Relaxed structures from a DFT study of the Σ5 (310)[001] symmetric tilt grain boundary in rock-salt MgO

They can include metastable forms and reference structures, such as a clean host or a free molecule. Learned potentials proposed many of the starting structures, and made any amorphous part.

The boundary's supercell (196 Mg and 196 O atoms), relaxed in r2SCAN:
392
Lattice="8.4075 6.6467 0 -8.4075 6.6467 0 -2.1019 -1.9943 35.1555" pbc="T T T"
O -4.204 3.323 0
Mg -2.102 3.323 0
O 0 3.323 0
Mg 2.102 3.323 0
O 4.204 3.323 0
Mg -2.102 9.97 0
O 0 9.97 0
Mg 2.102 9.97 0
Mg 0 1.328 0.665
O -6.306 7.973 0.665
Mg -4.204 7.975 0.665
O -2.102 7.973 0.666
Mg 0 7.975 0.665
O 2.102 7.973 0.665
Mg 4.204 7.975 0.665
O 6.306 7.973 0.665
Mg -6.306 5.981 1.331
O -4.204 5.983 1.332
Mg -2.102 5.981 1.331
O 0 5.983 1.332
Mg 2.102 5.981 1.331
O 4.204 5.983 1.332
Mg 6.306 5.981 1.331
O 0 12.629 1.332
Mg -4.204 3.992 1.994
O -2.102 3.992 1.991
Mg 0 3.992 1.994
O 2.102 3.992 1.991
Mg 4.204 3.992 1.994
O -2.102 10.639 1.991
Mg 0 10.639 1.994
O 2.102 10.639 1.991
Mg -2.102 1.994 2.648
O 0 1.993 2.65
Mg 2.102 1.994 2.648
O -4.204 8.64 2.65
Mg -2.102 8.641 2.648
O 0 8.64 2.65
Mg 2.102 8.641 2.648
O 4.204 8.64 2.65
Mg 0 -0.008 3.339
O -6.306 6.639 3.337
Mg -4.204 6.639 3.339
O -2.102 6.639 3.337
Mg 0 6.639 3.339
O 2.102 6.639 3.337
Mg 4.204 6.638 3.339
O 6.306 6.639 3.337
Mg -6.306 4.659 3.992
O -4.204 4.66 4.001
Mg -2.102 4.659 3.992
O 0 4.66 4.001
Mg 2.102 4.659 3.992
O 4.204 4.66 4.001
Mg -2.102 11.306 3.992
O 0 11.307 4.001
O -2.102 2.665 4.618
Mg 0 2.669 4.627
O 2.102 2.665 4.618
Mg -4.204 9.316 4.627
O -2.102 9.312 4.618
Mg 0 9.316 4.627
O 2.102 9.312 4.618
Mg 4.204 9.315 4.627
O 0 0.665 5.304
Mg -6.306 7.315 5.307
O -4.204 7.311 5.304
Mg -2.102 7.315 5.307
O 0 7.311 5.304
Mg 2.102 7.315 5.307
O 4.204 7.311 5.304
Mg 6.306 7.315 5.307
O -6.306 5.304 6.092
Mg -4.204 5.296 6.107
O -2.102 5.304 6.092
Mg 0 5.296 6.107
O 2.102 5.304 6.092
Mg 4.204 5.296 6.107
O 6.306 5.304 6.092
Mg 0 11.943 6.107
O -4.204 3.314 6.609
Mg -2.102 3.293 6.566
O 0 3.314 6.609
Mg 2.102 3.293 6.566
O 4.204 3.314 6.609
Mg -2.102 9.94 6.566
Mg 2.102 9.94 6.566
O 0 9.961 6.609
O -2.102 1.436 7.292
Mg 0 1.42 7.252
O -6.306 8.083 7.292
Mg -4.204 8.066 7.252
O -2.102 8.083 7.292
Mg 0 8.066 7.252
O 2.102 8.083 7.292
Mg 4.204 8.066 7.252
O -8.408 6.173 7.966
Mg -6.306 6.213 7.976
O -4.204 6.173 7.966
Mg -2.102 6.213 7.976
O 0 6.173 7.966
Mg 2.102 6.213 7.976
O 4.204 6.173 7.966
Mg 6.306 6.213 7.976
Mg -8.408 6.213 9.933
O -6.306 6.173 9.943
Mg -4.204 6.213 9.933
O -2.102 6.173 9.943
Mg 0 6.213 9.933
O 2.102 6.173 9.943
Mg 4.204 6.213 9.933
O 6.306 6.173 9.943
O 0 1.436 10.617
O -4.204 8.083 10.617
O 0 8.083 10.617
O 4.204 8.083 10.617
Mg -2.102 1.42 10.657
Mg -6.306 8.067 10.657
Mg -2.102 8.067 10.657
Mg 2.102 8.067 10.657
Mg -4.204 3.293 11.343
O -2.102 3.314 11.3
Mg 0 3.293 11.343
O 2.102 3.314 11.3
Mg 4.204 3.293 11.343
Mg 0 9.94 11.343
O -2.102 9.961 11.3
O 2.102 9.961 11.3
Mg -6.306 5.296 11.802
O -4.204 5.304 11.817
Mg -2.102 5.296 11.802
O 0 5.304 11.817
Mg 2.102 5.296 11.802
O 4.204 5.304 11.817
Mg 6.306 5.296 11.802
O 0 11.951 11.817
O -2.102 0.665 12.605
Mg 0 0.669 12.602
O -6.306 7.311 12.605
Mg -4.204 7.316 12.602
O -2.102 7.311 12.605
Mg 0 7.316 12.602
O 2.102 7.311 12.605
Mg 4.204 7.316 12.602
O -4.204 2.665 13.292
Mg -2.102 2.669 13.282
O 0 2.665 13.292
Mg 2.102 2.669 13.282
O -4.204 9.312 13.292
Mg -2.102 9.316 13.282
O 0 9.312 13.292
Mg 2.102 9.316 13.282
O -6.306 4.66 13.908
Mg -4.204 4.659 13.918
O -2.102 4.66 13.908
Mg 0 4.659 13.917
O 2.102 4.66 13.908
Mg 4.204 4.659 13.918
O -2.102 11.307 13.908
Mg 0 11.306 13.918
O 0 -0.008 14.573
Mg -6.306 6.638 14.57
O -4.204 6.639 14.572
Mg -2.102 6.638 14.57
O 0 6.639 14.572
Mg 2.102 6.638 14.57
O 4.204 6.639 14.572
Mg 6.306 6.638 14.57
Mg -4.204 1.994 15.262
O -2.102 1.993 15.26
Mg 0 1.994 15.262
O 2.102 1.993 15.26
Mg -4.204 8.641 15.262
O -2.102 8.64 15.26
Mg 0 8.641 15.262
O 2.102 8.64 15.26
Mg -6.306 3.992 15.916
O -4.204 3.992 15.918
Mg -2.102 3.992 15.916
O 0 3.992 15.918
Mg 2.102 3.992 15.916
O 4.204 3.992 15.919
Mg -2.102 10.639 15.916
O 0 10.639 15.918
Mg -8.408 5.98 16.579
O -6.306 5.982 16.577
Mg -4.204 5.98 16.58
O -2.102 5.982 16.577
Mg 0 5.981 16.58
O 2.102 5.982 16.577
Mg 4.204 5.981 16.58
O 6.306 5.982 16.577
Mg -2.102 1.327 17.244
O 0 1.327 17.244
Mg -6.306 7.973 17.244
O -4.204 7.973 17.244
Mg -2.102 7.973 17.244
O 0 7.973 17.244
Mg 2.102 7.973 17.244
O 4.204 7.973 17.244
O -6.306 3.326 17.912
Mg -4.204 3.326 17.912
O -2.102 3.326 17.912
Mg 0 3.326 17.912
O 2.102 3.326 17.912
Mg 4.204 3.326 17.912
O -2.102 9.973 17.912
Mg 0 9.973 17.912
O -8.408 5.317 18.578
Mg -6.306 5.319 18.576
O -4.204 5.317 18.578
Mg -2.102 5.319 18.576
O 0 5.317 18.578
Mg 2.102 5.319 18.576
O 4.204 5.318 18.578
Mg 6.306 5.319 18.576
O -2.102 0.66 19.237
Mg 0 0.66 19.24
O -6.306 7.307 19.237
Mg -4.204 7.307 19.24
O -2.102 7.307 19.237
Mg 0 7.307 19.24
O 2.102 7.307 19.237
Mg 4.204 7.307 19.24
O -4.204 2.659 19.895
Mg -2.102 2.659 19.894
O 0 2.659 19.895
Mg 2.102 2.658 19.894
O -4.204 9.306 19.895
Mg -2.102 9.305 19.894
O 0 9.306 19.895
Mg 2.102 9.305 19.894
Mg -8.408 4.661 20.585
O -6.306 4.66 20.583
Mg -4.204 4.661 20.585
O -2.102 4.66 20.583
Mg 0 4.661 20.585
O 2.102 4.66 20.583
Mg 4.204 4.661 20.585
O -2.102 11.307 20.583
Mg -2.102 -0.006 21.238
O 0 -0.007 21.247
Mg -6.306 6.64 21.238
O -4.204 6.639 21.247
Mg -2.102 6.64 21.238
O 0 6.639 21.247
Mg 2.102 6.64 21.238
O 4.204 6.639 21.247
Mg -4.204 1.984 21.873
O -2.102 1.987 21.864
Mg 0 1.984 21.873
O 2.102 1.987 21.864
Mg -4.204 8.63 21.873
O -2.102 8.634 21.864
Mg 0 8.63 21.873
O 2.102 8.634 21.864
Mg -6.306 3.984 22.553
O -4.204 3.988 22.55
Mg -2.102 3.984 22.553
O 0 3.988 22.55
Mg 2.102 3.984 22.553
O 4.204 3.988 22.55
Mg -2.102 10.63 22.553
O 0 10.635 22.55
O -2.102 -0.651 23.338
O -6.306 5.995 23.338
O -2.102 5.996 23.338
O 2.102 5.996 23.338
Mg -8.408 6.003 23.353
Mg -4.204 6.003 23.353
Mg 0 6.003 23.353
Mg 4.204 6.003 23.353
Mg -2.102 1.359 23.813
Mg -6.306 8.006 23.813
Mg -2.102 8.006 23.813
Mg 2.102 8.006 23.813
O -4.204 1.338 23.855
O 0 1.338 23.855
O -4.204 7.985 23.855
O 0 7.985 23.855
O -6.306 3.217 24.538
Mg -4.204 3.233 24.498
O -2.102 3.217 24.539
Mg 0 3.233 24.498
O 2.102 3.217 24.538
Mg 4.204 3.233 24.498
O -2.102 9.863 24.538
Mg 0 9.879 24.498
O -8.408 5.126 25.212
Mg -6.306 5.086 25.222
O -4.204 5.126 25.212
Mg -2.102 5.086 25.222
O 0 5.126 25.212
Mg 2.102 5.086 25.222
O 4.204 5.126 25.212
Mg 6.306 5.086 25.222
Mg -8.408 5.086 27.179
O -6.306 5.126 27.19
Mg -4.204 5.086 27.179
O -2.102 5.126 27.19
Mg 0 5.086 27.179
O 2.102 5.126 27.19
Mg 4.204 5.086 27.179
O 6.306 5.126 27.19
Mg -6.306 3.233 27.904
O -4.204 3.217 27.863
Mg -2.102 3.233 27.903
O 0 3.216 27.863
Mg 2.102 3.233 27.903
O 4.204 3.217 27.863
Mg -2.102 9.88 27.903
O 0 9.863 27.863
O -2.102 1.338 28.547
O -6.306 7.985 28.547
O -2.102 7.985 28.547
O 2.102 7.985 28.547
Mg -4.204 1.36 28.589
Mg 0 1.36 28.589
Mg -4.204 8.006 28.589
Mg 0 8.006 28.589
Mg -2.102 -0.643 29.048
Mg -6.306 6.003 29.048
Mg -2.102 6.003 29.048
Mg 2.102 6.003 29.048
O -8.408 5.995 29.064
O -4.204 5.995 29.064
O 0 5.995 29.064
O 4.204 5.995 29.064
Mg -8.408 3.984 29.848
Mg -4.204 3.984 29.848
Mg 0 3.984 29.848
Mg 4.204 3.984 29.848
O -6.306 3.988 29.852
O -2.102 3.988 29.852
O 2.102 3.988 29.852
O -2.102 10.635 29.852
Mg -6.306 1.984 30.528
O -4.204 1.987 30.538
Mg -2.102 1.984 30.528
O 0 1.987 30.538
Mg 2.102 1.984 30.528
O -4.204 8.634 30.538
Mg -2.102 8.63 30.528
O 0 8.634 30.538
O -2.102 -0.007 31.155
Mg 0 -0.006 31.164
O -6.306 6.639 31.155
Mg -4.204 6.64 31.164
O -2.102 6.639 31.155
Mg 0 6.64 31.164
O 2.102 6.639 31.155
Mg 4.204 6.64 31.164
O -8.408 4.66 31.819
Mg -6.306 4.661 31.816
O -4.204 4.66 31.819
Mg -2.102 4.661 31.816
O 0 4.66 31.819
Mg 2.102 4.661 31.816
O 4.204 4.66 31.819
Mg -2.102 11.307 31.816
O -6.306 2.66 32.506
Mg -4.204 2.659 32.507
O -2.102 2.66 32.506
Mg 0 2.659 32.507
O 2.102 2.66 32.506
Mg -4.204 9.305 32.507
O -2.102 9.306 32.506
Mg 0 9.305 32.507
O -4.204 0.66 33.164
Mg -2.102 0.661 33.162
O 0 0.66 33.164
Mg -6.306 7.307 33.162
O -4.204 7.307 33.164
Mg -2.102 7.307 33.162
O 0 7.307 33.164
Mg 2.102 7.307 33.162
O -2.102 -1.33 33.824
Mg -8.408 5.318 33.825
O -6.306 5.317 33.824
Mg -4.204 5.318 33.825
O -2.102 5.317 33.824
Mg 0 5.318 33.825
O 2.102 5.317 33.824
Mg 4.204 5.318 33.825
O -8.408 3.326 34.49
Mg -6.306 3.325 34.491
O -4.204 3.326 34.49
Mg -2.102 3.325 34.491
O 0 3.326 34.49
Mg 2.102 3.325 34.491
O 4.204 3.326 34.49
Mg -2.102 9.971 34.491
